Relaxed surfaces of CoFe3La2Ge4 (C222)

Miller indices refer to the conventional cell with roughly a = 5.8 Å, b = 10.5 Å, c = 6.0 Å. A slab's termination, or an adsorbate's site, needn't be the most stable one. Unless it was free, the lattice is the bulk crystal's, which may come from another functional.

A (010) slab (4 Co, 12 Fe, 16 Ge and 8 La atoms), relaxed in r2SCAN:
40
Lattice="5.797 0 0 0 5.9686 0 0 0 36.6132" pbc="T T F"
La 1.477 4.668 8.134
Ge 4.356 4.7 9.082
Ge 1.457 1.671 9.16
Fe 3.017 3.092 10.404
Fe 5.689 3.104 10.417
Fe 0.02 0.179 10.457
Co 2.853 0.154 10.452
Ge 4.336 1.575 11.747
Ge 1.456 4.55 11.675
La 1.448 1.598 13.035
La 4.349 4.6 12.997
Ge 4.356 1.641 14.429
Ge 1.435 4.648 14.404
Fe 2.997 0.052 15.681
Co 5.687 0.06 15.686
Fe 0.147 3.037 15.681
Fe 2.751 3.041 15.679
Ge 4.356 4.436 16.935
Ge 1.44 1.433 16.967
La 4.349 1.481 18.308
La 1.451 4.488 18.304
Ge 4.339 4.535 19.645
Ge 1.457 1.533 19.677
Fe 3.045 2.932 20.931
Fe 5.649 2.927 20.934
Fe 0.099 5.916 20.931
Co 2.789 5.908 20.926
Ge 4.332 1.32 22.208
Ge 1.457 4.327 22.184
La 1.45 1.368 23.615
La 4.346 4.37 23.577
Ge 4.353 1.418 24.936
Ge 1.437 4.393 24.865
Fe 0.118 2.876 26.208
Fe 2.79 2.864 26.195
Fe 2.918 5.789 26.156
Co 5.75 5.815 26.161
Ge 1.458 1.268 27.532
Ge 4.356 4.297 27.452
La 4.376 1.299 28.479

A (010) slab (4 Co, 12 Fe, 16 Ge and 8 La atoms, net moment 0.7 μB), relaxed in r2SCAN with the first 20 atoms held:
40
Lattice="5.797 0 0 0 5.9686 0 0 0 35.2557" pbc="T T F"
Ge 1.459 1.484 13.063
Ge 4.338 4.484 13.063
Fe 0 0 14.327
Co 2.898 0 14.327
Fe 0 2.984 14.327
Fe 2.898 2.984 14.327
Ge 4.338 1.484 15.592
Ge 1.459 4.484 15.592
La 1.449 1.48 16.949
La 4.348 4.488 16.949
Ge 4.357 1.484 18.307
Ge 1.44 4.484 18.307
Co 0 0 19.571
Fe 2.898 0 19.571
Fe 0 2.984 19.571
Fe 2.898 2.984 19.571
Ge 1.44 1.484 20.835
Ge 4.357 4.484 20.835
La 4.348 1.48 22.192
La 1.449 4.488 22.192
Ge 4.392 1.4 8.051
Ge 1.405 4.569 8.051
Fe 0 2.984 9.091
Fe 2.898 2.984 9.056
Co 0 0 9.213
Fe 2.898 0 9.169
Ge 1.446 1.489 10.334
Ge 4.351 4.48 10.334
La 4.34 1.494 11.661
La 1.457 4.474 11.661
Ge 1.459 1.476 23.581
Ge 4.338 4.493 23.581
Fe 0 2.984 24.826
Fe 2.898 2.984 24.825
Fe 0 0 24.853
Co 2.898 0 24.855
Ge 4.338 1.492 26.173
Ge 1.459 4.476 26.173
La 1.445 1.48 27.121
La 4.352 4.489 27.121

A (131) slab (8 Co, 24 Fe, 32 Ge and 16 La atoms), relaxed in r2SCAN with the first 40 atoms held:
80
Lattice="8.3204 0 0 -3.7961 16.2973 0 0 0 25.0052" pbc="T T F"
Co 0 0 10.496
Fe 4.16 0 10.496
Fe -1.898 8.149 10.496
Co 2.262 8.149 10.496
Ge 6.363 5.734 10.874
Ge 2.201 5.753 10.858
Ge 0.304 13.883 10.874
Ge 4.463 13.902 10.858
La 0.052 3.272 11.17
La 4.229 3.285 11.159
La -1.829 11.434 11.159
La 2.314 11.421 11.17
Ge 2.068 0.814 11.463
Ge 6.253 0.812 11.464
Ge 0.194 8.961 11.464
Ge 4.33 8.963 11.463
Fe 0.121 6.557 11.834
Fe 4.282 6.557 11.834
Fe -1.777 14.706 11.834
Fe 2.384 14.706 11.834
Fe 2.141 4.965 13.172
Co 6.301 4.965 13.172
Co 0.243 13.114 13.172
Fe 4.403 13.114 13.172
Ge 2.081 2.551 13.55
Ge 6.239 2.57 13.534
Ge 0.181 10.719 13.534
Ge 4.343 10.7 13.55
La 4.091 0.089 13.846
La 8.268 0.102 13.835
La 6.353 8.238 13.846
La 2.21 8.25 13.835
Ge 0.048 5.78 14.138
Ge 4.233 5.778 14.14
Ge -1.825 13.927 14.14
Ge 2.31 13.929 14.138
Fe 0 3.374 14.509
Fe 4.16 3.374 14.509
Fe -1.898 11.522 14.509
Fe 2.262 11.522 14.509
Ge -0.032 0.592 8.155
Ge 4.146 0.645 8.152
Fe 0.132 2.962 8.193
Ge 2.23 8.741 8.155
Ge -1.912 8.794 8.152
Fe 2.395 11.11 8.193
Co 4.267 2.982 8.307
Co -1.791 11.131 8.307
La 0.153 6.499 8.542
La 4.312 6.498 8.549
La -1.746 14.647 8.549
La 2.415 14.647 8.542
Ge 6.356 4.097 8.636
Ge 0.298 12.246 8.636
Ge 2.21 4.138 8.679
Ge 4.472 12.287 8.679
Fe 6.232 1.631 9.12
Fe 2.037 1.651 9.072
Fe 0.173 9.78 9.12
Fe 4.299 9.8 9.072
Co 2.055 1.735 15.86
Fe 6.279 1.725 15.94
Fe 0.221 9.874 15.94
Co 4.317 9.884 15.86
Ge 0.05 7.387 16.322
Ge 4.2 7.415 16.294
Ge 2.312 15.536 16.322
Ge -1.858 15.563 16.294
La 2.108 5.015 16.457
La 6.257 5.011 16.455
La 0.198 13.16 16.455
La 4.37 13.164 16.457
Fe 4.027 0.37 16.805
Fe 8.19 0.419 16.793
Ge 4.157 2.725 16.832
Fe 6.289 8.519 16.805
Fe 2.132 8.568 16.793
Ge -1.901 10.874 16.832
Ge 0.041 2.777 16.866
Ge 2.303 10.926 16.866

A (130) slab (8 Co, 24 Fe, 32 Ge and 16 La atoms), relaxed in r2SCAN with the first 36 atoms held:
80
Lattice="5.9686 0 0 0 20.308 0 0 0 26.7854" pbc="T T F"
La 4.488 2.144 11.143
Fe 0 7.221 11.143
Fe 2.984 7.221 11.143
La 4.488 12.298 11.143
Fe 0 17.375 11.143
Fe 2.984 17.375 11.143
Ge 4.484 5.319 11.472
Ge 4.484 15.473 11.472
Ge 1.484 1.435 12.3
Ge 1.484 11.589 12.3
La 1.48 4.626 12.639
Co 0 9.703 12.639
Fe 2.984 9.703 12.639
La 1.48 14.78 12.639
Co 0 19.857 12.639
Fe 2.984 19.857 12.639
Ge 1.484 7.818 12.979
Ge 1.484 17.972 12.979
Ge 4.484 3.933 13.807
Ge 4.484 14.087 13.807
Fe 0 2.031 14.136
Fe 2.984 2.031 14.136
La 4.488 7.108 14.136
Fe 0 12.185 14.136
Fe 2.984 12.185 14.136
La 4.488 17.262 14.136
Ge 4.484 0.129 14.465
Ge 4.484 10.283 14.465
Ge 1.484 6.399 15.294
Ge 1.484 16.553 15.294
Co 0 4.514 15.633
Fe 2.984 4.514 15.633
La 1.48 9.591 15.633
Co 0 14.668 15.633
Fe 2.984 14.668 15.633
La 1.48 19.745 15.633
Ge 4.581 4.239 7.789
Ge 4.581 14.393 7.789
Fe 3.147 2.386 8.345
La 4.496 7.224 8.27
Fe 3.147 12.54 8.345
La 4.496 17.378 8.27
Ge 4.449 0.249 8.419
Fe 5.811 2.287 8.372
Ge 4.449 10.403 8.419
Fe 5.811 12.441 8.372
Ge 1.496 6.657 9.26
Ge 1.496 16.811 9.26
Fe 2.97 4.693 9.597
Fe 2.97 14.847 9.597
Co 0.034 4.763 9.698
La 1.492 9.796 9.662
Co 0.034 14.917 9.698
La 1.492 19.95 9.662
Ge 1.468 2.828 10.039
Ge 1.468 12.982 10.039
Ge 4.484 9.152 10.781
Ge 4.484 19.306 10.781
Ge 1.48 2.606 16.005
Ge 1.48 12.76 16.005
Ge 4.453 8.948 16.736
Ge 4.453 19.102 16.736
La 4.482 1.941 17.117
Fe 5.934 7.034 17.128
La 4.482 12.095 17.117
Fe 5.934 17.188 17.128
Fe 2.99 7.019 17.162
Fe 2.99 17.173 17.162
Ge 4.487 5.068 17.507
Ge 4.487 15.222 17.507
Co 0.209 9.363 18.316
Co 0.209 19.517 18.316
Ge 1.472 1.304 18.353
Fe 2.782 9.351 18.437
Ge 1.472 11.458 18.353
Fe 2.782 19.505 18.437
La 1.491 4.489 18.509
La 1.491 14.643 18.509
Ge 1.436 7.479 19.06
Ge 1.436 17.633 19.06
